Relaxed structures from a DFT study of interstitial K at the Lomer edge dislocation in Si (Fd-3m)

They can include metastable forms and reference structures, such as a clean host or a free molecule. Learned potentials proposed many of the starting structures, and made any amorphous part.

The defect in the dipole's cell (KSi560, charge +1), relaxed in r2SCAN:
561
Lattice="19.118 -19.3038 -1.9265 19.1181 19.3038 1.9234 0 0 15.3992" pbc="T T T"
Si 19.207 -17.246 0.001
Si 21.222 -15.865 -0.001
Si 17.407 -15.826 0.003
Si 15.896 -11.673 0.001
Si 19.629 -11.737 -0.001
Si 23.466 -11.738 -0.002
Si 12.127 -11.548 0.001
Si 25.446 -10.378 -0.002
Si 10.193 -10.286 0
Si 14.052 -10.288 -0.001
Si 17.785 -10.315 -0.001
Si 21.551 -10.346 -0.002
Si 8.273 -6.471 -0.001
Si 12.114 -6.471 -0.001
Si 15.822 -6.309 -0.001
Si 19.523 -6.195 -0.002
Si 23.384 -6.176 -0.003
Si 27.334 -6.061 -0.003
Si 31.291 -6.062 -0.002
Si 10.193 -5.237 -0.001
Si 6.491 -5.022 -0.001
Si 13.896 -5.022 -0.001
Si 17.572 -4.814 -0.002
Si 21.386 -4.807 -0.002
Si 33.351 -4.751 -0.002
Si 25.274 -4.749 -0.003
Si 29.313 -4.636 -0.003
K 29.312 -1.288 -0.005
Si 9.003 -1.246 -0.001
Si 11.383 -1.246 -0.001
Si 5.417 -0.766 0
Si 14.968 -0.765 -0.002
Si 1.554 -0.709 0
Si 18.833 -0.709 -0.002
Si 22.689 -0.668 -0.002
Si 35.934 -0.668 -0.003
Si 26.552 -0.47 -0.002
Si 32.072 -0.471 -0.003
Si 18.859 -18.59 1.925
Si 17.587 -14.476 1.929
Si 21.397 -14.496 1.924
Si 19.538 -13.102 1.925
Si 23.397 -13.139 1.923
Si 15.836 -12.98 1.929
Si 10.194 -9.008 1.925
Si 14.049 -9.005 1.925
Si 17.782 -8.981 1.924
Si 21.547 -8.957 1.923
Si 25.441 -8.946 1.924
Si 29.312 -8.939 1.923
Si 8.261 -7.744 1.925
Si 12.125 -7.744 1.924
Si 15.893 -7.62 1.924
Si 19.625 -7.561 1.924
Si 23.465 -7.575 1.924
Si 27.369 -7.503 1.926
Si 10.193 -3.992 1.924
Si 6.586 -3.722 1.924
Si 13.801 -3.722 1.924
Si 17.378 -3.46 1.923
Si 21.194 -3.439 1.923
Si 25.109 -3.359 1.925
Si 33.516 -3.36 1.926
Si 8.506 -2.477 1.924
Si 11.881 -2.478 1.924
Si 4.992 -2.097 1.925
Si 15.394 -2.096 1.923
Si 19.184 -2.051 1.923
Si 23.025 -2.017 1.926
Si 35.598 -2.017 1.925
Si 7.941 1.893 1.924
Si 12.445 1.893 1.924
Si 3.942 2.021 1.925
Si 16.445 2.021 1.924
Si 20.299 2.058 1.926
Si 24.084 2.125 1.942
Si 34.54 2.125 1.94
Si 10.193 3.107 1.924
Si 6.046 3.341 1.924
Si 14.34 3.341 1.924
Si 18.283 3.439 1.924
Si 22.099 3.477 1.929
Si 25.679 3.751 1.932
Si 32.945 3.752 1.931
Si 29.312 4.025 1.935
Si 8.256 7.476 1.924
Si 12.131 7.476 1.924
Si 16.039 7.565 1.924
Si 19.877 7.565 1.924
Si 23.609 7.63 1.925
Si 27.379 7.755 1.925
Si 10.194 8.917 1.924
Si 14.059 8.925 1.924
Si 17.954 8.956 1.924
Si 21.72 8.989 1.924
Si 25.454 9.015 1.924
Si 23.683 12.994 1.923
Si 16.122 13.127 1.924
Si 19.982 13.107 1.924
Si 18.12 14.496 1.924
Si 21.932 14.488 1.923
Si 29.313 -3.256 2.032
Si 26.966 -1.898 1.956
Si 31.658 -1.899 1.956
Si 27.609 2.527 1.959
Si 31.015 2.527 1.961
Si 19.203 -17.247 3.85
Si 21.219 -15.867 3.848
Si 19.629 -11.737 3.849
Si 23.466 -11.738 3.848
Si 25.446 -10.379 3.849
Si 21.552 -10.346 3.849
Si 8.273 -6.47 3.849
Si 12.114 -6.469 3.849
Si 15.824 -6.308 3.848
Si 19.525 -6.194 3.848
Si 10.193 -5.236 3.849
Si 6.491 -5.021 3.849
Si 13.896 -5.021 3.849
Si 17.574 -4.813 3.848
Si 21.388 -4.807 3.849
Si 9.003 -1.245 3.849
Si 11.384 -1.246 3.849
Si 5.414 -0.766 3.85
Si 14.971 -0.765 3.849
Si 18.84 -0.709 3.849
Si 7.547 0.544 3.849
Si 12.839 0.544 3.849
Si 16.778 0.669 3.849
Si 20.646 0.714 3.85
Si 28.119 1.243 3.848
Si 30.505 1.243 3.849
Si 10.193 4.567 3.849
Si 6.17 4.738 3.849
Si 14.217 4.737 3.849
Si 18.108 4.807 3.85
Si 8.232 6.03 3.849
Si 12.155 6.029 3.849
Si 16.108 6.164 3.849
Si 17.959 10.344 3.85
Si 21.724 10.323 3.849
Si 25.456 10.297 3.849
Si 19.88 11.742 3.849
Si 23.613 11.684 3.848
Si 22.126 15.843 3.848
Si 18.311 15.865 3.849
Si 20.321 17.253 3.848
Si 17.398 -15.836 3.85
Si 15.897 -11.671 3.853
Si 12.128 -11.547 3.853
Si 10.194 -10.286 3.851
Si 14.052 -10.286 3.851
Si 17.786 -10.314 3.851
Si 23.386 -6.175 3.85
Si 27.326 -6.071 3.86
Si 31.299 -6.071 3.86
Si 25.276 -4.748 3.855
Si 29.312 -4.663 3.93
Si 33.348 -4.75 3.856
Si 1.547 -0.709 3.851
Si 22.708 -0.664 3.852
Si 35.916 -0.664 3.851
Si 26.638 -0.531 3.867
Si 31.987 -0.531 3.866
Si 3.608 0.668 3.85
Si 24.508 0.777 3.857
Si 34.117 0.778 3.855
Si 21.919 4.827 3.854
Si 25.598 5.041 3.859
Si 33.026 5.042 3.859
Si 29.313 5.261 3.861
Si 19.968 6.201 3.851
Si 23.67 6.323 3.853
Si 27.386 6.485 3.853
Si 31.238 6.486 3.852
Si 14.065 10.357 3.851
Si 16.041 11.728 3.851
Si 12.137 11.8 3.852
Si 18.853 -18.592 5.773
Si 17.583 -14.479 5.773
Si 21.395 -14.498 5.772
Si 19.535 -13.104 5.773
Si 23.395 -13.141 5.772
Si 15.828 -12.989 5.773
Si 10.194 -9.005 5.774
Si 14.051 -9.002 5.774
Si 17.783 -8.978 5.774
Si 21.547 -8.957 5.773
Si 25.439 -8.95 5.777
Si 29.312 -8.939 5.774
Si 8.261 -7.743 5.774
Si 12.125 -7.742 5.774
Si 15.894 -7.617 5.774
Si 19.627 -7.559 5.773
Si 23.465 -7.575 5.775
Si 27.365 -7.507 5.783
Si 10.193 -3.992 5.774
Si 6.584 -3.721 5.774
Si 13.803 -3.721 5.774
Si 17.384 -3.459 5.773
Si 21.209 -3.437 5.773
Si 25.154 -3.344 5.775
Si 33.471 -3.345 5.775
Si 29.313 -3.115 5.783
Si 8.505 -2.477 5.774
Si 11.882 -2.478 5.774
Si 4.988 -2.098 5.775
Si 15.398 -2.097 5.773
Si 19.193 -2.052 5.773
Si 23.048 -2.02 5.774
Si 35.575 -2.02 5.773
Si 27.05 -1.898 5.777
Si 31.575 -1.899 5.776
Si 7.94 1.893 5.774
Si 12.446 1.893 5.774
Si 3.941 2.02 5.775
Si 16.447 2.02 5.774
Si 20.302 2.056 5.774
Si 24.094 2.108 5.78
Si 34.53 2.109 5.778
Si 27.622 2.482 5.772
Si 31.003 2.481 5.774
Si 10.193 3.106 5.774
Si 6.045 3.34 5.774
Si 14.341 3.34 5.774
Si 18.286 3.437 5.774
Si 22.108 3.467 5.776
Si 25.698 3.725 5.774
Si 32.926 3.726 5.773
Si 29.312 3.995 5.772
Si 8.256 7.476 5.774
Si 12.131 7.476 5.774
Si 16.039 7.564 5.775
Si 19.877 7.566 5.775
Si 23.609 7.632 5.777
Si 27.378 7.756 5.777
Si 10.193 8.916 5.775
Si 14.059 8.924 5.776
Si 17.953 8.956 5.775
Si 21.719 8.99 5.775
Si 25.454 9.016 5.775
Si 23.682 12.996 5.773
Si 16.12 13.128 5.777
Si 19.98 13.109 5.774
Si 18.117 14.497 5.775
Si 21.93 14.489 5.773
Si 19.203 -17.248 7.696
Si 21.219 -15.867 7.697
Si 17.398 -15.836 7.695
Si 15.896 -11.671 7.694
Si 19.628 -11.737 7.696
Si 23.463 -11.742 7.697
Si 12.128 -11.547 7.694
Si 25.442 -10.385 7.697
Si 10.193 -10.286 7.697
Si 14.052 -10.286 7.696
Si 17.786 -10.314 7.696
Si 21.551 -10.348 7.697
Si 8.273 -6.47 7.699
Si 12.114 -6.469 7.699
Si 15.824 -6.307 7.699
Si 19.527 -6.193 7.698
Si 23.391 -6.171 7.697
Si 27.344 -6.044 7.697
Si 31.28 -6.044 7.697
Si 10.193 -5.236 7.699
Si 6.49 -5.021 7.699
Si 13.897 -5.021 7.699
Si 17.576 -4.813 7.698
Si 21.391 -4.807 7.698
Si 25.283 -4.745 7.697
Si 33.341 -4.746 7.697
Si 29.312 -4.583 7.697
Si 9.003 -1.245 7.699
Si 11.384 -1.246 7.699
Si 5.413 -0.766 7.699
Si 14.973 -0.765 7.698
Si 1.543 -0.709 7.699
Si 18.844 -0.709 7.698
Si 22.716 -0.666 7.698
Si 35.908 -0.665 7.696
Si 26.662 -0.543 7.697
Si 31.963 -0.543 7.697
Si 7.546 0.544 7.699
Si 12.84 0.544 7.699
Si 3.606 0.667 7.699
Si 16.78 0.668 7.698
Si 20.652 0.712 7.698
Si 24.523 0.768 7.698
Si 34.102 0.769 7.696
Si 28.121 1.246 7.697
Si 30.504 1.246 7.698
Si 10.193 4.566 7.699
Si 6.169 4.737 7.699
Si 14.217 4.736 7.699
Si 18.11 4.806 7.698
Si 21.923 4.823 7.698
Si 25.607 5.028 7.698
Si 33.017 5.028 7.697
Si 29.312 5.241 7.697
Si 8.231 6.028 7.699
Si 12.155 6.028 7.699
Si 16.11 6.162 7.698
Si 19.971 6.198 7.698
Si 23.678 6.314 7.698
Si 27.391 6.475 7.698
Si 31.233 6.476 7.697
Si 17.958 10.345 7.7
Si 21.722 10.325 7.698
Si 25.455 10.301 7.698
Si 14.067 10.354 7.704
Si 16.041 11.727 7.702
Si 19.878 11.744 7.699
Si 23.611 11.686 7.698
Si 12.14 11.796 7.71
Si 22.12 15.844 7.698
Si 18.296 15.867 7.699
Si 20.312 17.251 7.698
Si 18.859 -18.59 9.622
Si 17.586 -14.476 9.617
Si 21.396 -14.498 9.622
Si 19.537 -13.103 9.62
Si 23.395 -13.141 9.622
Si 15.835 -12.98 9.618
Si 10.194 -9.008 9.623
Si 14.049 -9.005 9.622
Si 17.782 -8.981 9.622
Si 21.546 -8.958 9.621
Si 25.439 -8.95 9.617
Si 29.312 -8.939 9.62
Si 8.261 -7.744 9.623
Si 12.125 -7.744 9.623
Si 15.893 -7.62 9.623
Si 19.625 -7.561 9.622
Si 23.465 -7.576 9.619
Si 27.365 -7.507 9.611
Si 10.193 -3.992 9.624
Si 6.584 -3.721 9.624
Si 13.803 -3.721 9.623
Si 17.384 -3.459 9.623
Si 21.209 -3.437 9.622
Si 25.154 -3.344 9.619
Si 33.471 -3.345 9.619
Si 29.313 -3.114 9.61
Si 8.505 -2.477 9.623
Si 11.882 -2.478 9.624
Si 4.988 -2.098 9.624
Si 15.398 -2.097 9.623
Si 19.193 -2.052 9.623
Si 23.048 -2.02 9.621
Si 35.575 -2.02 9.62
Si 27.05 -1.898 9.618
Si 31.575 -1.899 9.618
Si 7.94 1.893 9.623
Si 12.446 1.892 9.623
Si 3.941 2.02 9.624
Si 16.447 2.02 9.623
Si 20.302 2.056 9.621
Si 24.094 2.108 9.616
Si 34.53 2.109 9.615
Si 27.622 2.482 9.621
Si 31.003 2.481 9.622
Si 10.193 3.106 9.623
Si 6.045 3.34 9.623
Si 14.341 3.339 9.623
Si 18.286 3.437 9.623
Si 22.108 3.467 9.621
Si 25.698 3.725 9.622
Si 32.926 3.726 9.621
Si 29.313 3.995 9.622
Si 8.255 7.474 9.623
Si 12.132 7.474 9.624
Si 16.042 7.561 9.624
Si 19.878 7.565 9.622
Si 23.609 7.632 9.618
Si 27.378 7.756 9.618
Si 10.193 8.914 9.623
Si 14.063 8.918 9.624
Si 17.955 8.954 9.623
Si 21.72 8.989 9.621
Si 25.454 9.016 9.62
Si 23.681 12.996 9.623
Si 16.115 13.132 9.624
Si 19.978 13.11 9.624
Si 18.114 14.497 9.624
Si 21.929 14.489 9.623
Si 19.206 -17.246 11.546
Si 21.221 -15.866 11.547
Si 17.407 -15.826 11.543
Si 15.896 -11.673 11.546
Si 19.628 -11.738 11.547
Si 23.466 -11.738 11.546
Si 12.127 -11.548 11.546
Si 25.446 -10.379 11.545
Si 10.194 -10.286 11.548
Si 14.052 -10.288 11.547
Si 17.785 -10.315 11.547
Si 21.551 -10.347 11.546
Si 8.273 -6.471 11.549
Si 12.114 -6.471 11.548
Si 15.823 -6.309 11.548
Si 19.525 -6.195 11.547
Si 23.386 -6.175 11.544
Si 27.326 -6.071 11.534
Si 31.299 -6.072 11.533
Si 10.193 -5.237 11.548
Si 6.491 -5.022 11.548
Si 13.896 -5.022 11.548
Si 17.574 -4.814 11.547
Si 21.388 -4.807 11.546
Si 25.276 -4.749 11.539
Si 29.313 -4.664 11.463
Si 33.349 -4.75 11.539
Si 9.003 -1.245 11.548
Si 11.384 -1.246 11.549
Si 5.414 -0.766 11.549
Si 14.971 -0.765 11.548
Si 1.547 -0.709 11.548
Si 18.84 -0.709 11.547
Si 22.708 -0.664 11.543
Si 35.916 -0.664 11.542
Si 26.638 -0.531 11.528
Si 31.987 -0.531 11.528
Si 7.547 0.544 11.549
Si 12.839 0.544 11.548
Si 3.608 0.668 11.549
Si 16.778 0.669 11.547
Si 20.646 0.714 11.546
Si 24.508 0.777 11.539
Si 34.117 0.778 11.538
Si 28.119 1.243 11.545
Si 30.506 1.243 11.546
Si 10.193 4.566 11.549
Si 6.17 4.737 11.548
Si 14.217 4.736 11.548
Si 18.109 4.806 11.548
Si 21.92 4.827 11.542
Si 25.598 5.041 11.536
Si 33.026 5.042 11.535
Si 29.313 5.261 11.533
Si 8.232 6.028 11.549
Si 12.155 6.028 11.549
Si 16.109 6.162 11.549
Si 19.969 6.2 11.546
Si 23.67 6.323 11.542
Si 27.386 6.485 11.543
Si 31.238 6.486 11.541
Si 17.959 10.344 11.548
Si 21.724 10.323 11.547
Si 25.456 10.297 11.546
Si 14.067 10.353 11.544
Si 16.041 11.727 11.546
Si 19.879 11.742 11.547
Si 23.613 11.684 11.547
Si 12.141 11.796 11.537
Si 22.12 15.844 11.548
Si 18.296 15.867 11.548
Si 20.312 17.251 11.548
Si 29.315 -3.259 13.361
Si 26.965 -1.898 13.438
Si 31.658 -1.9 13.438
Si 27.609 2.527 13.434
Si 31.016 2.527 13.435
Si 18.869 -18.588 13.473
Si 17.584 -14.477 13.472
Si 21.396 -14.496 13.472
Si 19.536 -13.103 13.472
Si 23.396 -13.139 13.472
Si 15.833 -12.982 13.473
Si 10.194 -9.008 13.473
Si 14.049 -9.006 13.473
Si 17.782 -8.981 13.473
Si 21.547 -8.958 13.471
Si 25.441 -8.946 13.47
Si 29.312 -8.94 13.471
Si 8.261 -7.745 13.474
Si 12.125 -7.744 13.473
Si 15.893 -7.62 13.473
Si 19.625 -7.561 13.472
Si 23.465 -7.575 13.47
Si 27.369 -7.503 13.469
Si 10.193 -3.993 13.474
Si 6.586 -3.723 13.474
Si 13.801 -3.722 13.473
Si 17.378 -3.46 13.472
Si 21.194 -3.439 13.472
Si 25.108 -3.359 13.469
Si 33.516 -3.36 13.469
Si 8.506 -2.478 13.473
Si 11.881 -2.478 13.473
Si 4.992 -2.098 13.474
Si 15.394 -2.097 13.473
Si 19.183 -2.051 13.472
Si 23.024 -2.017 13.47
Si 35.599 -2.017 13.469
Si 7.941 1.893 13.473
Si 12.446 1.893 13.473
Si 3.942 2.021 13.474
Si 16.445 2.021 13.472
Si 20.299 2.058 13.471
Si 24.084 2.124 13.455
Si 34.54 2.125 13.453
Si 10.193 3.107 13.474
Si 6.046 3.341 13.473
Si 14.34 3.34 13.473
Si 18.284 3.438 13.473
Si 22.099 3.476 13.468
Si 25.679 3.751 13.463
Si 32.945 3.751 13.462
Si 29.312 4.025 13.46
Si 8.256 7.476 13.473
Si 12.131 7.476 13.473
Si 16.039 7.564 13.473
Si 19.878 7.565 13.472
Si 23.609 7.63 13.47
Si 27.379 7.755 13.47
Si 10.193 8.916 13.472
Si 14.059 8.924 13.472
Si 17.954 8.955 13.473
Si 21.72 8.989 13.472
Si 25.454 9.015 13.472
Si 23.682 12.995 13.472
Si 16.12 13.128 13.471
Si 19.98 13.108 13.473
Si 18.118 14.496 13.472
Si 21.931 14.488 13.473
Si 7.548 0.544 15.399
Si 12.837 0.544 15.398
Si 3.612 0.669 15.399
Si 16.774 0.669 15.398
Si 20.636 0.717 15.398
Si 24.453 0.815 15.398
Si 34.17 0.816 15.396
Si 28.061 1.372 15.396
Si 30.565 1.372 15.398
Si 10.193 4.567 15.398
Si 6.17 4.738 15.398
Si 14.217 4.737 15.398
Si 18.109 4.807 15.398
Si 21.922 4.826 15.398
Si 25.602 5.04 15.397
Si 33.021 5.04 15.397
Si 29.312 5.254 15.397
Si 8.232 6.03 15.398
Si 12.155 6.03 15.398
Si 16.108 6.164 15.398
Si 19.969 6.2 15.398
Si 23.672 6.322 15.397
Si 27.389 6.484 15.397
Si 31.235 6.484 15.396
Si 17.959 10.344 15.398
Si 21.724 10.322 15.397
Si 25.456 10.297 15.397
Si 14.065 10.357 15.397
Si 16.041 11.728 15.397
Si 19.88 11.742 15.398
Si 23.613 11.683 15.397
Si 12.137 11.8 15.395
Si 22.126 15.843 15.398
Si 18.312 15.865 15.398
Si 20.322 17.252 15.397
